Relaxed surfaces of Rb2Mg3Mo6O16 (P-3m1)

Miller indices refer to the conventional cell with roughly a = 5.8 Å, c = 12.1 Å. A slab's termination, or an adsorbate's site, needn't be the most stable one. Unless it was free, the lattice is the bulk crystal's, which may come from another functional.

A (11-23) slab (15 Mg, 30 Mo, 80 O and 10 Rb atoms), relaxed in r2SCAN:
135
Lattice="10.0635 0 0 5.0317 14.8463 0 0 0 29.5073" pbc="T T F"
O 5.885 6.575 7.848
O 9.514 6.945 8.144
Rb 8.22 4.498 8.326
O 2.452 6.087 8.999
Mo 8.182 7.867 9
O 6.598 9.022 9.266
O 11.52 8.805 9.399
Mo 5.984 7.039 9.509
Mg 3.271 9.176 9.642
O 5.441 11.865 9.579
Mo 11.027 6.912 9.874
O 10.754 11.892 9.973
O 10.069 5.22 10.193
O 5.086 5.299 10.271
Mg 10.162 9.943 10.28
O 10.167 14.663 10.254
O 4.274 7.826 10.505
Mg 6.716 10.587 10.471
O 9.327 8.109 10.558
O 7.81 13.485 10.574
Rb 3.298 1.944 10.689
Mo 9.507 13.116 10.719
Mo 3.142 6.082 10.828
Mo 4.264 12.469 10.804
Rb 7.067 1.593 10.881
O 13.401 10.688 10.86
O 12.821 13.634 11.037
O 8.557 10.95 11.094
O 2.472 4.309 11.216
O 7.553 4.254 11.288
O 6.522 6.976 11.684
Mo 11.017 5.296 11.845
O 11.774 7.236 11.76
Mo 12.01 11.906 11.79
Mg 8.326 7.425 12.032
Mo 5.993 5.077 12.125
O 5.829 10.049 12.242
O 10.877 10.267 12.173
O 5.131 3.313 12.376
Mg 5.022 8.089 12.44
O 5.107 12.814 12.403
O 10.083 3.5 12.533
O 10.056 12.829 12.481
O 4.241 6.156 12.617
Mo 4.107 11.058 12.809
O 9.307 6.02 12.864
Mg 11.721 8.741 12.984
Mo 8.201 4.28 13.13
Mo 9.033 10.899 13.064
O 8.358 8.973 13.212
Rb 7.105 14.576 13.216
O 3.483 9.232 13.344
O 7.542 2.485 13.498
O 2.536 2.441 13.584
O 12.69 12.134 13.556
Rb 13.483 14.783 13.596
O 7.534 11.922 13.703
O 11.608 5.21 13.877
Mo 5.984 3.488 14.093
O 6.716 5.413 14.051
Mo 6.878 10.127 14.078
Mg 3.368 5.684 14.249
Mo 11.043 3.272 14.397
O 5.763 8.406 14.391
O 10.811 8.279 14.597
O 10.194 1.568 14.705
O 5.016 10.922 14.662
O 5.047 1.717 14.845
Mg 10.063 6.319 14.754
O 9.933 11.071 14.802
O 9.316 4.36 14.91
O 4.3 4.233 15.116
Mo 9.084 9.367 15.11
Mg 6.696 6.955 15.258
Mo 3.185 2.512 15.429
Mo 4.079 9.151 15.415
O 3.348 7.226 15.456
O 8.519 7.428 15.63
O 2.53 0.717 15.805
O 7.528 10.198 15.923
Rb 11.675 12.702 15.911
O 7.437 0.505 15.952
O 12.585 10.154 16.009
O 6.58 3.407 16.163
O 1.705 3.666 16.296
Rb 7.99 12.909 16.292
Mo 1.031 1.74 16.443
Mo 11.925 8.359 16.377
Mg 8.405 3.898 16.523
O 10.82 6.619 16.643
Mo 5.956 1.581 16.698
O 5.822 6.483 16.89
O 10.044 9.139 16.974
O 5.039 14.656 17.027
Mg 5.042 4.55 17.067
O 4.932 9.326 17.131
O 9.988 14.671 17.104
O 9.25 2.372 17.335
O 4.235 2.589 17.266
Mo 4.07 7.562 17.382
Mg 11.8 5.214 17.475
Mo 8.117 0.733 17.717
O 8.353 5.403 17.747
Mo 9.11 7.343 17.662
O 3.541 5.663 17.823
O 12.574 8.385 18.219
O 7.592 8.33 18.292
O 1.507 1.689 18.414
O 12.337 13.851 18.47
O 6.726 1.951 18.647
Rb 13.06 11.046 18.626
Mo 5.8 0.17 18.703
Mo 6.922 6.557 18.68
Rb 6.765 10.695 18.818
Mo 5.588 14.37 18.789
O 10.8 4.53 18.949
O 7.286 14.001 18.934
Mg 3.347 2.052 19.036
O 5.789 4.813 19.002
Mg 9.965 2.696 19.227
O 4.978 7.34 19.236
O 10.058 7.419 19.314
O 4.928 12.822 19.253
O 9.373 0.747 19.535
Mo 9.1 5.727 19.633
O 4.622 0.774 19.928
Mg 6.792 3.463 19.866
Mo 4.08 5.6 19.999
O 8.607 3.834 20.109
O 3.465 3.617 20.241
Mo 1.881 4.772 20.507
O 7.612 6.552 20.508
Rb 11.907 8.141 21.181
O 10.613 5.694 21.363
O 4.179 6.064 21.659

A (10-10) slab (9 Mg, 18 Mo, 48 O and 6 Rb atoms), relaxed in r2SCAN with the first 36 atoms held:
81
Lattice="5.8101 0 0 0 12.019 0 0 0 30.9952" pbc="T T F"
O 1.577 1.421 12.215
O 4.233 1.421 12.215
O 0 8.244 12.915
Mg 2.905 0 12.982
O 2.905 3.577 12.982
O 0 3.775 13.048
O 2.905 8.442 12.982
O 1.577 10.598 13.748
O 4.233 10.598 13.748
Mo 1.273 2.6 13.924
Mo 4.538 2.6 13.924
O 2.905 1.421 14.515
O 0 1.133 14.659
Rb 0 6.152 14.659
Mg 0 11.201 14.659
Mo 2.905 9.419 14.867
O 1.395 3.775 15.464
O 4.415 3.775 15.464
O 1.51 8.244 15.531
O 4.3 8.244 15.531
Mo 0 2.6 16.128
Mg 2.905 0.818 16.336
Rb 2.905 5.867 16.336
O 2.905 10.886 16.336
O 0 10.598 16.48
Mo 1.632 9.419 17.071
Mo 4.178 9.419 17.071
O 1.328 1.421 17.247
O 4.482 1.421 17.247
O 2.905 8.244 17.947
Mg 0 0 18.013
O 0 3.577 18.013
O 0 8.442 18.013
O 2.905 3.775 18.08
O 1.328 10.598 18.78
O 4.482 10.598 18.78
O 2.905 3.347 7.841
O 0 3.719 8.302
O 1.366 10.368 8.74
O 4.444 10.368 8.74
Rb 2.905 6.505 8.92
Mo 1.534 2.753 9.074
Mo 4.276 2.753 9.074
O 0 1.507 9.435
O 2.905 1.208 9.55
Mg 2.905 11.211 9.51
Mo 0 9.694 9.693
O 1.595 4.006 10.421
O 4.215 4.006 10.421
O 1.382 8.303 10.482
O 4.428 8.303 10.482
Mo 2.905 2.623 11.126
Mg 0 0.833 11.267
Rb 0 5.975 11.286
O 0 10.909 11.259
O 2.905 10.619 11.416
Mo 1.28 9.395 12.012
Mo 4.53 9.395 12.012
Mo 1.615 2.622 18.954
Mo 4.195 2.622 18.954
Mg 2.905 11.275 19.492
O 2.905 1.149 19.617
O 0 1.435 19.558
Rb 2.905 6.153 19.658
Mo 0 9.432 19.916
O 1.519 3.739 20.565
O 4.291 3.739 20.565
O 1.355 8.134 20.767
O 4.455 8.134 20.767
Mo 2.905 2.441 21.122
O 2.905 10.763 21.275
Mg 0 0.915 21.442
O 0 10.927 21.451
Rb 0 5.746 21.876
Mo 1.404 9.528 22.015
Mo 4.406 9.528 22.015
O 1.643 1.399 22.252
O 4.168 1.399 22.252
Mg 2.905 0.014 22.811
O 0 8.972 23.259
O 2.905 9.988 23.45
